Relaxed crystal structures

Mo2In2C (P63/mmc), relaxed in r2SCAN:
{"group": "P6_3/mmc", "cell": {"a": 3.15, "c": 19.316}, "sites": [["Mo", "4f", "1/3", "2/3", 0.0578], ["In", "4f", "1/3", "2/3", 0.677], ["C", "2a", 0, 0, 0]]}

HfMo2In2C2 (P63/mmc), relaxed in r2SCAN:
{"group": "P6_3/mmc", "cell": {"a": 3.146, "c": 24.998}, "sites": [["Hf", "2a", 0, 0, 0], ["C", "4f", "1/3", "2/3", 0.056], ["Mo", "4f", "2/3", "1/3", 0.101], ["In", "4e", 0, 0, 0.1935]]}

ScMo2In2C2 (P63/mmc), relaxed in r2SCAN:
{"group": "P6_3/mmc", "cell": {"a": 3.154, "c": 24.912}, "sites": [["Sc", "2a", 0, 0, 0], ["C", "4f", "1/3", "2/3", 0.0577], ["Mo", "4f", "2/3", "1/3", 0.1], ["In", "4e", 0, 0, 0.1932]]}

Sc3Mg2Mo6In4C6 (P-3c1), relaxed in r2SCAN:
{"group": "P-3c1", "cell": {"a": 5.418, "c": 25.274}, "sites": [["Sc", "2b", 0, 0, 0], ["Sc", "4d", "1/3", "2/3", -0.0003], ["C", "12g", 0.3331, -0.0016, 0.0573], ["Mo", "12g", 0.6666, -0.0004, 0.0989], ["In", "4c", 0, 0, 0.1929], ["In", "4d", "1/3", "2/3", 0.1912], ["Mg", "4d", "2/3", "1/3", 0.1941]]}

Mg2Mo2C (P-3m1), relaxed in r2SCAN-L:
{"group": "P-3m1", "cell": {"a": 3.067, "c": 9.679}, "sites": [["C", "1a", 0, 0, 0], ["Mo", "2d", "1/3", "2/3", 0.1198], ["Mg", "2d", "2/3", "1/3", 0.3617]]}

Mg4Ta6Mo6In2C9 (C2/m), relaxed in r2SCAN:
{"group": "C2/m", "cell": {"a": 5.43, "b": 9.334, "c": 14.906, "beta": 87.73}, "sites": [["C", "2a", 0, 0, 0], ["C", "4g", 0, 0.3335, 0], ["Ta", "4i", 0.3231, 0, 0.0902], ["Ta", "8j", 0.323, 0.3332, 0.0905], ["C", "4i", 0.648, 0, 0.176], ["C", "8j", 0.6462, 0.3323, 0.1761], ["Mo", "4i", -0.0256, 0, 0.2466], ["Mo", "8j", -0.0294, 0.3352, 0.2473], ["In", "4i", 0.2842, 0, 0.4083], ["Mg", "8j", 0.2876, 0.3378, 0.408]]}

Mg4Ta6Mo6Ga2C9 (C2/m), relaxed in r2SCAN:
{"group": "C2/m", "cell": {"a": 5.403, "b": 9.322, "c": 14.627, "beta": 87.05}, "sites": [["C", "2a", 0, 0, 0], ["C", "4g", 0, 0.3334, 0], ["Ta", "4i", 0.3204, 0, 0.0918], ["Ta", "8j", 0.3202, 0.3332, 0.0926], ["C", "4i", 0.6433, 0, 0.1797], ["C", "8j", 0.6402, 0.3319, 0.1799], ["Mo", "4i", -0.0294, 0, 0.252], ["Mo", "8j", -0.039, 0.3369, 0.2528], ["Ga", "4i", 0.2664, 0, 0.4039], ["Mg", "8j", 0.2706, 0.3436, 0.4155]]}

Mg4Ta3Mo6Ga2C6 (C2/m), relaxed in r2SCAN:
{"group": "C2/m", "cell": {"a": 5.289, "b": 9.174, "c": 12.396, "beta": 100.5}, "sites": [["Ta", "2a", 0, 0, 0], ["Ta", "4g", 0, 0.3334, 0], ["C", "4i", 0.38, 0, 0.1087], ["C", "8j", 0.3798, 0.3328, 0.1086], ["Mo", "4i", 0.7598, 0, 0.2042], ["Mo", "8j", 0.7515, 0.3358, 0.2047], ["Ga", "4i", 0.1588, 0, 0.3827], ["Mg", "8j", 0.1711, 0.3414, 0.3973]]}

Mg4Ta6Mo6Ge2C9 (C2/m), relaxed in r2SCAN-L:
{"group": "C2/m", "cell": {"a": 5.42, "b": 9.402, "c": 14.46, "beta": 87.55}, "sites": [["C", "2a", 0, 0, 0], ["C", "4g", 0, 0.3336, 0], ["Ta", "4i", 0.3223, 0, 0.0929], ["Ta", "8j", 0.3224, 0.3333, 0.0938], ["C", "4i", 0.6523, 0, 0.1818], ["C", "8j", 0.6424, 0.3296, 0.1819], ["Mo", "4i", -0.0155, 0, 0.2554], ["Mo", "8j", -0.0359, 0.3407, 0.256], ["Ge", "4i", 0.2685, 0, 0.4052], ["Mg", "8j", 0.2813, 0.3427, 0.4178]]}

Mg4Ta6Mo6Ag2C9 (C2/m), relaxed in r2SCAN-L:
{"group": "C2/m", "cell": {"a": 5.401, "b": 9.362, "c": 14.715, "beta": 83.4}, "sites": [["C", "2a", 0, 0, 0], ["C", "4g", 0, 0.3337, 0], ["Ta", "4i", 0.3043, 0, 0.0927], ["Ta", "8j", 0.3044, 0.3333, 0.0925], ["C", "4i", 0.6116, 0, 0.1807], ["C", "8j", 0.6094, 0.332, 0.1807], ["Mo", "4i", -0.0783, 0, 0.2529], ["Mo", "8j", -0.08, 0.3339, 0.2539], ["Ag", "4i", 0.2012, 0, 0.4193], ["Mg", "8j", 0.2079, 0.3372, 0.414]]}

Mg4Zr4Ta2Mo6In2C9 (C2/m), relaxed in r2SCAN:
{"group": "C2/m", "cell": {"a": 5.454, "b": 9.456, "c": 15.167, "beta": 83.21}, "sites": [["C", "2a", 0, 0, 0], ["C", "4g", 0, 0.3408, 0], ["Ta", "4i", 0.3034, 0, 0.0908], ["Zr", "8j", 0.3042, 0.333, 0.0912], ["C", "4i", 0.6009, 0, 0.1819], ["C", "8j", 0.6104, 0.3361, 0.1826], ["Mo", "4i", -0.0824, 0, 0.2555], ["Mo", "8j", -0.0843, 0.3342, 0.2564], ["In", "4i", 0.1972, 0, 0.4109], ["Mg", "8j", 0.2032, 0.3372, 0.4097]]}

Mg4Ta6Mo6Zn2C9 (C2/m), relaxed in r2SCAN-L:
{"group": "C2/m", "cell": {"a": 5.396, "b": 9.366, "c": 14.633, "beta": 83.25}, "sites": [["C", "2a", 0, 0, 0], ["C", "4g", 0, 0.3336, 0], ["Ta", "4i", 0.3038, 0, 0.093], ["Ta", "8j", 0.3037, 0.3332, 0.0933], ["C", "4i", 0.61, 0, 0.1814], ["C", "8j", 0.6083, 0.3317, 0.1816], ["Mo", "4i", -0.0771, 0, 0.2539], ["Mo", "8j", -0.0837, 0.3354, 0.2558], ["Zn", "4i", 0.1939, 0, 0.4091], ["Mg", "8j", 0.2118, 0.3398, 0.4155]]}

Mg4Ta6Mo6InGeC9 (Cm), relaxed in r2SCAN:
{"group": "Cm", "cell": {"a": 5.414, "b": 9.345, "c": 14.75, "beta": 87.82}, "sites": [["C", "2a", 0, 0, 0], ["C", "4b", 0.0004, 0.3335, 0], ["Ta", "2a", 0.3239, 0, 0.0912], ["Ta", "4b", 0.324, 0.3331, 0.0916], ["C", "2a", 0.6497, 0, 0.178], ["C", "4b", 0.6473, 0.3324, 0.1781], ["Mo", "2a", -0.0234, 0, 0.2496], ["Mo", "4b", -0.0274, 0.3354, 0.2499], ["In", "2a", 0.2795, 0, 0.4108], ["Mg", "4b", 0.2864, 0.3382, 0.4145], ["Ta", "2a", 0.6766, 0, 0.9093], ["Ta", "4b", 0.6768, 0.3333, 0.9083], ["C", "2a", 0.3472, 0, 0.8221], ["C", "4b", 0.3552, 0.3303, 0.8222], ["Mo", "2a", 0.0143, 0, 0.7505], ["Mo", "4b", 0.0329, 0.3398, 0.7498], ["Ge", "2a", 0.7222, 0, 0.6021], ["Mg", "4b", 0.7114, 0.3387, 0.5901]]}

Mg4Ta6Mo6InGeC9 (P1), relaxed in r2SCAN:
{"group": "P1", "cell": {"a": 5.401, "b": 5.399, "c": 15.077, "alpha": 101.42, "beta": 80.76, "gamma": 119.83}, "sites": [["C", "1a", 0, 0, 0], ["C", "1a", 0.3342, 0.6674, 0], ["C", "1a", 0.6666, 0.3327, 0], ["Ta", "1a", 0.3128, 0.0403, 0.0913], ["Ta", "1a", 0.6458, 0.7071, 0.0916], ["Ta", "1a", -0.0205, 0.3736, 0.0916], ["C", "1a", 0.6279, 0.0783, 0.1781], ["C", "1a", -0.0419, 0.7438, 0.1781], ["C", "1a", 0.2928, 0.4136, 0.1782], ["Mo", "1a", -0.0536, 0.1097, 0.2499], ["Mo", "1a", 0.2762, 0.7803, 0.2499], ["Mo", "1a", 0.6072, 0.4403, 0.2496], ["In", "1a", 0.2505, 0.1917, 0.4108], ["Mg", "1a", 0.5805, 0.8475, 0.4144], ["Mg", "1a", -0.0959, 0.5243, 0.4146], ["Ta", "1a", 0.6876, 0.9601, 0.9093], ["Ta", "1a", 0.0211, 0.6262, 0.9083], ["Ta", "1a", 0.3546, 0.2929, 0.9083], ["C", "1a", 0.3683, 0.9221, 0.8223], ["C", "1a", 0.7078, 0.5825, 0.8223], ["C", "1a", 0.0461, 0.2602, 0.8221], ["Mo", "1a", 0.045, 0.8899, 0.7499], ["Mo", "1a", 0.403, 0.5695, 0.7505], ["Mo", "1a", 0.7242, 0.2106, 0.7499], ["Ge", "1a", 0.7447, 0.8117, 0.6021], ["Mg", "1a", 0.4205, 0.1573, 0.5902], ["Mg", "1a", 0.0977, 0.4798, 0.5901]]}

Mg4Ta6Mo6InGeC9 (Cm), relaxed in r2SCAN:
{"group": "Cm", "cell": {"a": 5.415, "b": 9.336, "c": 15.1, "beta": 100.44}, "sites": [["C", "2a", 0, 0, 0], ["C", "4b", -0.0016, 0.3338, 0], ["Ta", "2a", 0.3805, 0, 0.0958], ["Ta", "4b", 0.3807, 0.3332, 0.0958], ["C", "2a", 0.7581, 0, 0.1809], ["C", "4b", 0.756, 0.3323, 0.1811], ["Mo", "2a", 0.1286, 0, 0.252], ["Mo", "4b", 0.1247, 0.3354, 0.2524], ["In", "2a", 0.5298, 0, 0.4114], ["Mg", "4b", 0.5408, 0.3396, 0.4152], ["Ta", "2a", 0.2831, 0, 0.9043], ["Ta", "4b", 0.2829, 0.3333, 0.9036], ["C", "2a", 0.5798, 0, 0.8192], ["C", "4b", 0.57, 0.3295, 0.8189], ["Mo", "2a", 0.8849, 0, 0.7481], ["Mo", "4b", 0.8633, 0.3411, 0.7473], ["Ge", "2a", 0.1147, 0, 0.6011], ["Mg", "4b", 0.1244, 0.3398, 0.5901]]}

Mg4Ta6Mo6InGeC9 (C2/m), relaxed in r2SCAN:
{"group": "C2/m", "cell": {"a": 5.416, "b": 9.35, "c": 29.411, "beta": 87.67}, "sites": [["C", "4i", 0.0002, 0, 0.2466], ["C", "8j", 0.0007, 0.3335, 0.2466], ["Ta", "4i", 0.3235, 0, 0.2923], ["Ta", "8j", 0.3235, 0.3331, 0.2925], ["C", "4i", 0.6485, 0, 0.3358], ["C", "8j", 0.6465, 0.3323, 0.3359], ["Mo", "4i", -0.0254, 0, 0.3715], ["Mo", "8j", -0.029, 0.3352, 0.3719], ["In", "4i", 0.2849, 0, 0.4536], ["Mg", "8j", 0.2881, 0.3377, 0.4534], ["Ta", "4i", 0.6777, 0, 0.2011], ["Ta", "8j", 0.6777, 0.3333, 0.2006], ["C", "4i", 0.3477, 0, 0.1574], ["C", "8j", 0.3572, 0.3299, 0.1574], ["Mo", "4i", 0.0149, 0, 0.1213], ["Mo", "8j", 0.0352, 0.3404, 0.1212], ["Ge", "4i", 0.7305, 0, 0.0476], ["Mg", "8j", 0.7184, 0.3416, 0.0409]]}
